Relaxed structures from a DFT study of Hf on Ti's site at the coherent twin boundary through the cations on (111) in TiN (Fm-3m)

They can include metastable forms and reference structures, such as a clean host or a free molecule. Learned potentials proposed many of the starting structures, and made any amorphous part.

A guest at one site (HfN126Ti125), relaxed in r2SCAN:
252
Lattice="8.9782 0 0 -4.4891 7.7754 0 0 0 34.3876" pbc="T T T"
Ti 1.496 0.864 1.145
Ti 4.489 0.863 1.141
Ti 7.482 0.863 1.141
Ti 0 3.456 1.141
Ti 2.992 3.456 1.141
Ti 5.985 3.456 1.143
Ti -1.496 6.048 1.141
Ti 1.496 6.048 1.145
Ti 4.489 6.048 1.141
N -0.001 1.728 2.357
N 2.994 1.728 2.357
N 5.985 1.729 2.357
N -1.497 4.319 2.357
N 1.496 4.32 2.359
N 4.49 4.319 2.357
N -2.993 6.91 2.357
N 0 6.911 2.359
N 2.992 6.911 2.359
Ti 0 0 3.57
Ti 2.993 0 3.57
Ti 5.985 0.004 3.573
Ti -1.496 2.591 3.571
Ti 1.496 2.592 3.57
Ti 4.488 2.591 3.571
Ti -2.993 5.184 3.571
Ti -0.003 5.182 3.573
Ti 2.996 5.182 3.573
N 1.496 0.864 4.802
N 4.493 0.863 4.808
N 7.478 0.863 4.808
N -0.001 3.46 4.808
N 2.993 3.46 4.808
N 5.985 3.456 4.809
N -1.493 6.045 4.808
N 1.496 6.048 4.805
N 4.486 6.045 4.808
Ti -0.013 1.736 6.007
Ti 3.006 1.736 6.007
Ti 5.985 1.731 6.035
Ti -1.499 4.318 6.035
Ti 1.496 4.319 6.035
Ti 4.492 4.318 6.035
Ti -2.993 6.896 6.007
Ti 0 6.912 6.035
Ti 2.993 6.912 6.035
N 1.496 2.618 7.203
N 4.493 2.594 7.222
N 7.478 2.594 7.222
N 0.002 5.185 7.224
N 2.991 5.185 7.224
N 5.985 5.179 7.222
N -1.473 7.762 7.203
N 1.496 7.773 7.224
N 4.466 7.762 7.203
Hf 1.496 0.864 8.524
Ti 4.515 0.868 8.524
Ti 7.456 0.868 8.524
Ti -0.017 3.476 8.524
Ti 3.01 3.476 8.524
Ti 5.985 3.456 8.524
Ti -1.487 6.023 8.524
Ti 1.496 6.048 8.524
Ti 4.48 6.023 8.524
N 1.496 2.618 9.845
N 4.493 2.594 9.826
N 7.478 2.594 9.826
N 0.002 5.185 9.825
N 2.991 5.185 9.825
N 5.985 5.179 9.826
N -1.473 7.762 9.845
N 1.496 7.773 9.825
N 4.466 7.762 9.845
Ti -0.013 1.736 11.042
Ti 3.006 1.736 11.042
Ti 5.985 1.731 11.013
Ti -1.499 4.318 11.013
Ti 1.496 4.319 11.014
Ti 4.492 4.318 11.013
Ti -2.993 6.896 11.042
Ti 0 6.912 11.014
Ti 2.993 6.912 11.014
N 1.496 0.864 12.246
N 4.493 0.863 12.241
N 7.478 0.863 12.241
N -0.001 3.46 12.241
N 2.993 3.46 12.241
N 5.985 3.456 12.239
N -1.493 6.045 12.241
N 1.496 6.048 12.243
N 4.486 6.045 12.241
Ti 0 0 13.479
Ti 2.993 0 13.479
Ti 5.985 0.004 13.475
Ti -1.496 2.591 13.478
Ti 1.496 2.592 13.479
Ti 4.488 2.591 13.478
Ti -2.993 5.184 13.478
Ti -0.003 5.182 13.475
Ti 2.996 5.182 13.475
N -0.001 1.728 14.691
N 2.994 1.728 14.691
N 5.985 1.729 14.692
N -1.497 4.319 14.692
N 1.496 4.32 14.69
N 4.49 4.319 14.692
N -2.993 6.91 14.691
N 0 6.911 14.69
N 2.992 6.911 14.69
Ti 1.496 0.864 15.904
Ti 4.489 0.863 15.907
Ti 7.482 0.863 15.907
Ti 0 3.456 15.907
Ti 2.992 3.456 15.907
Ti 5.985 3.456 15.906
Ti -1.496 6.048 15.907
Ti 1.496 6.048 15.903
Ti 4.489 6.048 15.907
N 0 0 17.13
N 2.992 0 17.13
N 5.985 0 17.13
N -1.496 2.592 17.13
N 1.496 2.591 17.13
N 4.489 2.592 17.13
N -2.993 5.183 17.13
N 0 5.184 17.13
N 2.993 5.184 17.13
Ti 0 1.728 18.354
Ti 2.993 1.728 18.354
Ti 5.985 1.728 18.354
Ti -1.497 4.319 18.354
Ti 1.496 4.32 18.353
Ti 4.49 4.319 18.354
Ti -2.993 6.911 18.354
Ti 0.001 6.911 18.353
Ti 2.992 6.911 18.353
N 1.496 0.864 19.568
N 4.489 0.864 19.568
N 7.482 0.864 19.568
N 0 3.456 19.568
N 2.993 3.456 19.568
N 5.985 3.456 19.569
N -1.496 6.048 19.568
N 1.496 6.048 19.569
N 4.489 6.048 19.568
Ti 0 0 20.782
Ti 2.992 0 20.782
Ti 5.985 0 20.781
Ti -1.496 2.592 20.782
Ti 1.496 2.591 20.782
Ti 4.489 2.592 20.782
Ti -2.993 5.183 20.782
Ti 0 5.184 20.781
Ti 2.993 5.184 20.781
N 0 1.728 22.019
N 2.993 1.728 22.019
N 5.985 1.728 22.018
N -1.496 4.32 22.018
N 1.496 4.32 22.019
N 4.489 4.32 22.018
N -2.993 6.911 22.019
N 0 6.911 22.019
N 2.992 6.911 22.019
Ti 1.496 0.864 23.237
Ti 4.489 0.864 23.237
Ti 7.482 0.864 23.237
Ti 0 3.455 23.237
Ti 2.993 3.455 23.237
Ti 5.985 3.456 23.238
Ti -1.497 6.048 23.237
Ti 1.496 6.048 23.238
Ti 4.489 6.048 23.237
N 0 0 24.425
N 2.993 0 24.425
N 5.985 0 24.425
N -1.496 2.592 24.425
N 1.496 2.592 24.425
N 4.489 2.592 24.425
N -2.993 5.183 24.425
N 0 5.184 24.425
N 2.993 5.184 24.425
Ti 0 1.728 25.718
Ti 2.993 1.728 25.718
Ti 5.985 1.728 25.718
Ti -1.496 4.32 25.718
Ti 1.496 4.32 25.718
Ti 4.489 4.32 25.718
Ti -2.993 6.911 25.718
Ti 0 6.911 25.718
Ti 2.993 6.911 25.718
N 0 0 27.011
N 2.993 0 27.011
N 5.985 0 27.011
N -1.496 2.592 27.011
N 1.496 2.592 27.011
N 4.489 2.592 27.011
N -2.993 5.183 27.011
N 0 5.184 27.011
N 2.993 5.184 27.011
Ti 1.496 0.864 28.199
Ti 4.489 0.864 28.199
Ti 7.482 0.864 28.199
Ti 0 3.455 28.199
Ti 2.993 3.455 28.199
Ti 5.985 3.456 28.198
Ti -1.497 6.048 28.199
Ti 1.496 6.048 28.198
Ti 4.489 6.048 28.199
N 0 1.728 29.418
N 2.993 1.728 29.418
N 5.985 1.728 29.418
N -1.496 4.32 29.418
N 1.496 4.32 29.417
N 4.489 4.32 29.418
N -2.993 6.911 29.418
N 0 6.911 29.417
N 2.992 6.911 29.417
Ti 0 0 30.654
Ti 2.992 0 30.654
Ti 5.985 0 30.655
Ti -1.496 2.592 30.654
Ti 1.496 2.591 30.654
Ti 4.489 2.592 30.654
Ti -2.993 5.183 30.654
Ti 0 5.184 30.655
Ti 2.993 5.184 30.655
N 1.496 0.864 31.868
N 4.489 0.864 31.868
N 7.482 0.864 31.868
N 0 3.456 31.868
N 2.993 3.456 31.868
N 5.985 3.456 31.867
N -1.496 6.048 31.868
N 1.496 6.048 31.867
N 4.489 6.048 31.868
Ti 0 1.728 33.082
Ti 2.993 1.728 33.082
Ti 5.985 1.728 33.082
Ti -1.497 4.319 33.082
Ti 1.496 4.32 33.083
Ti 4.49 4.319 33.082
Ti -2.993 6.911 33.082
Ti 0.001 6.911 33.083
Ti 2.992 6.911 33.083
N 0 0 34.306
N 2.992 0 34.306
N 5.985 0 34.306
N -1.496 2.592 34.306
N 1.496 2.591 34.306
N 4.489 2.592 34.306
N -2.993 5.183 34.306
N 0 5.184 34.306
N 2.993 5.184 34.306

A guest at one site (HfN126Ti125), relaxed in r2SCAN:
252
Lattice="8.9782 0 0 -4.4891 7.7754 0 0 0 34.3876" pbc="T T T"
Ti 1.5 0.866 1.139
Ti 4.486 0.866 1.139
Ti 7.482 0.87 1.142
Ti 0.001 3.455 1.137
Ti 2.993 3.452 1.139
Ti 5.985 3.455 1.137
Ti -1.496 6.049 1.137
Ti 1.491 6.044 1.142
Ti 4.495 6.044 1.142
N 2.993 6.911 2.345
N -0.004 1.725 2.354
N 2.993 1.728 2.359
N 5.989 1.725 2.354
N -1.496 4.32 2.354
N 1.497 4.324 2.354
N 4.489 4.324 2.354
N -2.997 6.91 2.354
N 0.004 6.91 2.354
Ti 1.476 2.604 3.543
Ti 4.51 2.604 3.543
Ti -1.496 7.751 3.543
Ti -1.496 2.595 3.576
Ti -2.99 5.182 3.576
Ti -0.003 5.182 3.576
Ti 2.993 5.191 3.577
Ti 1.503 7.772 3.577
Ti 4.483 7.772 3.577
N 1.469 0.848 4.792
N 4.516 0.848 4.792
N 7.482 0.862 4.811
N 0 3.456 4.814
N 2.993 3.487 4.792
N 5.985 3.456 4.814
N -1.496 6.048 4.814
N 1.498 6.049 4.811
N 4.487 6.049 4.811
Ti -0.038 1.728 6.04
Ti 6.024 1.728 6.04
Ti -1.496 4.32 6.025
Ti 1.477 4.353 6.04
Ti 4.508 4.353 6.04
Ti -3.012 6.878 6.04
Ti 0.019 6.878 6.04
Ti 2.993 6.911 6.039
Hf 2.993 1.728 6.059
N -1.496 2.597 7.242
N -2.988 5.181 7.242
N -0.004 5.181 7.242
N 2.993 5.187 7.236
N 1.499 7.774 7.236
N 4.487 7.774 7.236
N 1.455 2.616 7.259
N 4.531 2.616 7.259
N -1.496 7.727 7.259
Ti 7.482 0.859 8.536
Ti -0.003 3.458 8.533
Ti 5.989 3.458 8.533
Ti -1.496 6.044 8.533
Ti 1.501 6.05 8.536
Ti 4.485 6.05 8.536
Ti 1.487 0.858 8.558
Ti 4.499 0.858 8.558
Ti 2.993 3.467 8.558
N -0.001 0 9.831
N 5.986 0 9.831
N -1.496 2.591 9.833
N 1.496 2.592 9.836
N 4.49 2.592 9.836
N -2.994 5.184 9.833
N 0.001 5.184 9.833
N 2.993 5.184 9.831
N -1.496 7.775 9.836
Ti -0.001 1.73 11.02
Ti 2.993 1.728 11.023
Ti 5.987 1.73 11.02
Ti -1.496 4.32 11.021
Ti 1.494 4.32 11.02
Ti 4.491 4.32 11.02
Ti -2.992 6.909 11.02
Ti -0.001 6.909 11.02
Ti 2.993 6.911 11.019
N 1.496 0.864 12.24
N 4.49 0.864 12.24
N 7.482 0.864 12.239
N 0 3.456 12.24
N 2.993 3.456 12.24
N 5.985 3.456 12.24
N -1.496 6.048 12.24
N 1.496 6.047 12.239
N 4.489 6.047 12.239
Ti 0 0 13.477
Ti 2.993 -0.001 13.478
Ti 5.986 0 13.477
Ti -1.496 2.592 13.477
Ti 1.496 2.592 13.478
Ti 4.49 2.592 13.478
Ti -2.992 5.183 13.477
Ti 0 5.183 13.477
Ti 2.993 5.184 13.477
N 0 1.728 14.69
N 2.993 1.728 14.689
N 5.986 1.728 14.69
N -1.496 4.32 14.689
N 1.496 4.32 14.69
N 4.489 4.32 14.69
N -2.993 6.911 14.69
N 0 6.911 14.69
N 2.993 6.911 14.689
Ti 1.497 0.864 15.904
Ti 4.489 0.864 15.904
Ti 7.482 0.864 15.904
Ti 0 3.456 15.904
Ti 2.993 3.455 15.904
Ti 5.986 3.456 15.904
Ti -1.496 6.047 15.904
Ti 1.497 6.048 15.904
Ti 4.489 6.048 15.904
N 0 0 17.128
N 2.993 0 17.128
N 5.985 0 17.128
N -1.496 2.592 17.128
N 1.496 2.592 17.128
N 4.489 2.592 17.128
N -2.993 5.184 17.128
N 0 5.184 17.128
N 2.993 5.184 17.128
Ti 0 1.728 18.352
Ti 2.993 1.728 18.352
Ti 5.985 1.728 18.352
Ti -1.496 4.32 18.352
Ti 1.497 4.32 18.352
Ti 4.489 4.32 18.352
Ti -2.993 6.912 18.352
Ti 0 6.912 18.352
Ti 2.993 6.911 18.352
N 1.496 0.864 19.566
N 4.489 0.864 19.566
N 7.482 0.864 19.566
N 0 3.456 19.566
N 2.993 3.456 19.566
N 5.986 3.456 19.566
N -1.496 6.047 19.566
N 1.496 6.047 19.566
N 4.489 6.047 19.566
Ti 0 0 20.779
Ti 2.993 0 20.779
Ti 5.986 0 20.779
Ti -1.496 2.592 20.779
Ti 1.496 2.592 20.779
Ti 4.489 2.592 20.779
Ti -2.993 5.184 20.779
Ti 0 5.184 20.779
Ti 2.993 5.184 20.779
N 0 1.728 22.016
N 2.993 1.728 22.016
N 5.985 1.728 22.016
N -1.496 4.32 22.016
N 1.496 4.32 22.016
N 4.489 4.32 22.016
N -2.993 6.912 22.016
N 0 6.912 22.016
N 2.993 6.911 22.016
Ti 1.496 0.864 23.235
Ti 4.489 0.864 23.235
Ti 7.482 0.864 23.235
Ti 0 3.456 23.235
Ti 2.993 3.456 23.235
Ti 5.986 3.456 23.235
Ti -1.496 6.047 23.235
Ti 1.496 6.047 23.235
Ti 4.489 6.047 23.235
N 0 0 24.422
N 2.993 0 24.422
N 5.986 0 24.422
N -1.496 2.592 24.422
N 1.496 2.592 24.422
N 4.489 2.592 24.422
N -2.993 5.184 24.422
N 0 5.184 24.422
N 2.993 5.184 24.422
Ti 0 1.728 25.715
Ti 2.993 1.728 25.715
Ti 5.985 1.728 25.715
Ti -1.496 4.32 25.715
Ti 1.496 4.32 25.715
Ti 4.489 4.32 25.715
Ti -2.993 6.912 25.715
Ti 0 6.912 25.715
Ti 2.993 6.911 25.715
N 0 0 27.008
N 2.993 0 27.009
N 5.986 0 27.008
N -1.496 2.592 27.008
N 1.496 2.592 27.009
N 4.489 2.592 27.009
N -2.993 5.184 27.008
N 0 5.184 27.008
N 2.993 5.184 27.008
Ti 1.496 0.864 28.195
Ti 4.489 0.864 28.195
Ti 7.482 0.865 28.197
Ti -0.001 3.456 28.195
Ti 2.993 3.456 28.195
Ti 5.986 3.456 28.195
Ti -1.496 6.047 28.195
Ti 1.496 6.047 28.197
Ti 4.49 6.047 28.197
N 0.001 1.728 29.414
N 2.993 1.728 29.415
N 5.985 1.728 29.414
N -1.496 4.32 29.414
N 1.497 4.319 29.414
N 4.489 4.319 29.414
N -2.993 6.912 29.414
N 0 6.912 29.414
N 2.993 6.911 29.414
Ti -1.496 2.591 30.651
Ti 1.495 2.592 30.651
Ti 4.49 2.592 30.651
Ti -2.993 5.184 30.651
Ti 0 5.184 30.651
Ti 2.993 5.186 30.652
Ti -1.496 7.774 30.651
Ti 1.498 7.774 30.652
Ti 4.487 7.774 30.652
N 1.497 0.864 31.864
N 4.488 0.864 31.864
N 7.482 0.865 31.865
N 0 3.456 31.865
N 2.993 3.455 31.864
N 5.986 3.456 31.865
N -1.496 6.047 31.865
N 1.496 6.047 31.865
N 4.49 6.047 31.865
Ti 0 1.726 33.078
Ti 2.993 1.728 33.085
Ti 5.985 1.726 33.078
Ti -1.496 4.32 33.081
Ti 1.498 4.32 33.078
Ti 4.488 4.32 33.078
Ti -2.994 6.912 33.078
Ti 0.001 6.912 33.078
Ti 2.993 6.911 33.075
N 5.987 -0.001 34.304
N 8.977 -0.001 34.304
N -1.496 2.593 34.301
N 1.495 2.593 34.302
N 4.491 2.593 34.302
N -2.992 5.183 34.301
N -0.001 5.183 34.301
N 2.993 5.185 34.304
N -1.496 7.774 34.302

A guest at one site (HfN126Ti125), relaxed in r2SCAN:
252
Lattice="8.9782 0 0 -4.4891 7.7754 0 0 0 34.3876" pbc="T T T"
Ti 1.514 0.874 1.107
Ti 4.489 0.871 1.142
Ti 7.465 0.874 1.107
Ti 0 3.458 1.146
Ti 2.999 3.452 1.142
Ti 5.98 3.452 1.142
Ti -1.494 6.046 1.146
Ti 1.494 6.046 1.146
Ti 4.489 6.028 1.107
N 0 1.76 2.341
N -2.965 6.895 2.341
N 2.965 6.895 2.341
N 2.992 1.728 2.363
N 5.986 1.728 2.363
N -1.491 4.323 2.353
N 1.491 4.323 2.353
N 4.489 4.32 2.363
N 0 6.906 2.353
Hf 0 0 3.589
Ti -1.517 2.631 3.582
Ti 1.517 2.631 3.582
Ti 4.489 2.592 3.579
Ti -2.969 5.146 3.582
Ti 2.969 5.146 3.582
Ti 0 5.184 3.59
Ti -1.452 7.773 3.582
Ti 1.452 7.773 3.582
N 4.489 0.869 4.832
N 0 3.452 4.828
N 2.998 3.453 4.832
N 5.981 3.453 4.832
N -1.5 6.049 4.828
N 1.5 6.049 4.828
N 1.522 0.879 4.852
N 7.456 0.879 4.852
N 4.489 6.018 4.852
Ti 3 1.732 6.044
Ti 5.978 1.732 6.044
Ti -1.491 4.323 6.044
Ti 1.491 4.323 6.044
Ti 4.489 4.311 6.044
Ti 0 6.906 6.044
Ti 0 1.752 6.094
Ti -2.972 6.899 6.094
Ti 2.972 6.899 6.094
N 0 0 7.244
N 2.999 0.002 7.245
N 5.98 0.002 7.245
N 1.501 2.596 7.245
N 7.477 2.596 7.245
N 0 5.184 7.244
N 2.992 5.178 7.245
N 5.987 5.178 7.245
N 4.489 2.592 7.252
Ti 1.496 0.864 8.539
Ti 4.489 0.864 8.536
Ti 7.482 0.864 8.539
Ti 0 3.457 8.54
Ti 2.993 3.456 8.536
Ti 5.986 3.456 8.536
Ti -1.495 6.047 8.54
Ti 1.495 6.047 8.54
Ti 4.489 6.048 8.539
N 0 0 9.833
N -1.495 2.592 9.832
N 1.495 2.592 9.832
N 4.489 2.592 9.832
N -2.992 5.185 9.832
N 0 5.184 9.83
N 2.992 5.185 9.832
N -1.497 7.774 9.832
N 1.497 7.774 9.832
Ti 0 1.729 11.021
Ti 2.993 1.728 11.018
Ti 5.985 1.728 11.018
Ti -1.496 4.32 11.02
Ti 1.496 4.32 11.02
Ti 4.489 4.319 11.018
Ti -2.992 6.911 11.021
Ti 0 6.912 11.02
Ti 2.992 6.911 11.021
N 1.496 0.864 12.237
N 4.489 0.864 12.238
N 7.482 0.864 12.237
N 0 3.456 12.238
N 2.993 3.456 12.238
N 5.985 3.456 12.238
N -1.496 6.048 12.238
N 1.496 6.048 12.238
N 4.489 6.047 12.237
Ti 0 0 13.475
Ti 2.992 0 13.474
Ti 5.986 0 13.474
Ti -1.496 2.591 13.474
Ti 1.496 2.591 13.474
Ti 4.489 2.592 13.473
Ti -2.993 5.184 13.474
Ti 0 5.184 13.474
Ti 2.993 5.184 13.474
N 0 1.728 14.687
N 2.993 1.728 14.687
N 5.985 1.728 14.687
N -1.496 4.32 14.687
N 1.496 4.32 14.687
N 4.489 4.319 14.687
N -2.993 6.911 14.687
N 0 6.911 14.687
N 2.993 6.911 14.687
Ti 1.496 0.864 15.902
Ti 4.489 0.864 15.901
Ti 7.482 0.864 15.902
Ti 0 3.456 15.903
Ti 2.993 3.456 15.901
Ti 5.985 3.456 15.901
Ti -1.496 6.047 15.903
Ti 1.496 6.047 15.903
Ti 4.489 6.048 15.902
N 0 0 17.125
N 2.993 0 17.125
N 5.985 0 17.125
N -1.497 2.592 17.125
N 1.497 2.592 17.125
N 4.489 2.592 17.125
N -2.993 5.183 17.125
N 0 5.184 17.126
N 2.993 5.183 17.125
Ti 0 1.728 18.349
Ti 2.993 1.728 18.349
Ti 5.986 1.728 18.349
Ti -1.496 4.32 18.349
Ti 1.496 4.32 18.349
Ti 4.489 4.32 18.349
Ti -2.993 6.911 18.349
Ti 0 6.911 18.349
Ti 2.993 6.911 18.349
N 1.496 0.864 19.564
N 4.489 0.864 19.564
N 7.482 0.864 19.564
N 0 3.456 19.564
N 2.993 3.456 19.564
N 5.986 3.456 19.564
N -1.496 6.048 19.564
N 1.496 6.048 19.564
N 4.489 6.048 19.564
Ti 0 0 20.776
Ti 2.993 0 20.776
Ti 5.985 0 20.776
Ti -1.497 2.592 20.776
Ti 1.497 2.592 20.776
Ti 4.489 2.592 20.776
Ti -2.993 5.183 20.776
Ti 0 5.184 20.776
Ti 2.993 5.183 20.776
N 0 1.728 22.013
N 2.993 1.728 22.013
N 5.986 1.728 22.013
N -1.496 4.32 22.013
N 1.496 4.32 22.013
N 4.489 4.32 22.013
N -2.993 6.911 22.013
N 0 6.911 22.013
N 2.993 6.911 22.013
Ti 1.496 0.864 23.233
Ti 4.489 0.864 23.232
Ti 7.482 0.864 23.233
Ti 0 3.456 23.233
Ti 2.993 3.456 23.232
Ti 5.986 3.456 23.232
Ti -1.496 6.048 23.233
Ti 1.496 6.048 23.233
Ti 4.489 6.047 23.233
N 0 0 24.419
N 2.993 0 24.419
N 5.985 0 24.419
N -1.497 2.592 24.419
N 1.497 2.592 24.419
N 4.489 2.592 24.419
N -2.993 5.183 24.419
N 0 5.184 24.419
N 2.993 5.183 24.419
Ti 0 1.727 25.712
Ti 2.993 1.728 25.711
Ti 5.986 1.728 25.711
Ti -1.496 4.32 25.712
Ti 1.496 4.32 25.712
Ti 4.489 4.32 25.711
Ti -2.993 6.912 25.712
Ti 0 6.911 25.712
Ti 2.993 6.912 25.712
N 0 0 27.006
N 2.992 0 27.005
N 5.986 0 27.005
N -1.496 2.592 27.005
N 1.496 2.592 27.005
N 4.489 2.592 27.005
N -2.993 5.184 27.005
N 0 5.184 27.004
N 2.993 5.184 27.005
Ti 1.497 0.864 28.192
Ti 4.489 0.863 28.191
Ti 7.481 0.864 28.192
Ti 0 3.458 28.195
Ti 2.992 3.456 28.191
Ti 5.986 3.456 28.191
Ti -1.495 6.047 28.195
Ti 1.495 6.047 28.195
Ti 4.489 6.046 28.192
N 0 1.726 29.411
N 2.993 1.728 29.412
N 5.985 1.728 29.412
N -1.498 4.319 29.411
N 1.498 4.319 29.411
N 4.489 4.32 29.412
N -2.994 6.912 29.411
N 0 6.913 29.411
N 2.994 6.912 29.411
Ti -1.494 2.595 30.647
Ti 1.494 2.595 30.647
Ti 4.489 2.592 30.648
Ti -2.989 5.184 30.647
Ti 0 5.184 30.646
Ti 2.989 5.184 30.647
Ti -1.495 7.771 30.647
Ti 1.495 7.771 30.647
Ti 0 0 30.651
N 1.498 0.865 31.859
N 4.489 0.867 31.859
N 7.48 0.865 31.859
N 0 3.456 31.863
N 2.995 3.454 31.859
N 5.983 3.454 31.859
N -1.496 6.047 31.863
N 1.496 6.047 31.863
N 4.489 6.045 31.859
Ti 0 1.724 33.079
Ti 2.991 1.727 33.078
Ti 5.988 1.727 33.078
Ti -1.5 4.317 33.075
Ti 1.5 4.317 33.075
Ti 4.489 4.322 33.078
Ti -2.996 6.913 33.079
Ti 0 6.916 33.075
Ti 2.996 6.913 33.079
N 0 0 34.301
N -1.496 2.598 34.3
N 1.496 2.598 34.3
N 4.489 2.592 34.299
N -2.987 5.18 34.3
N 0 5.184 34.292
N 2.987 5.18 34.3
N -1.491 7.772 34.3
N 1.491 7.772 34.3
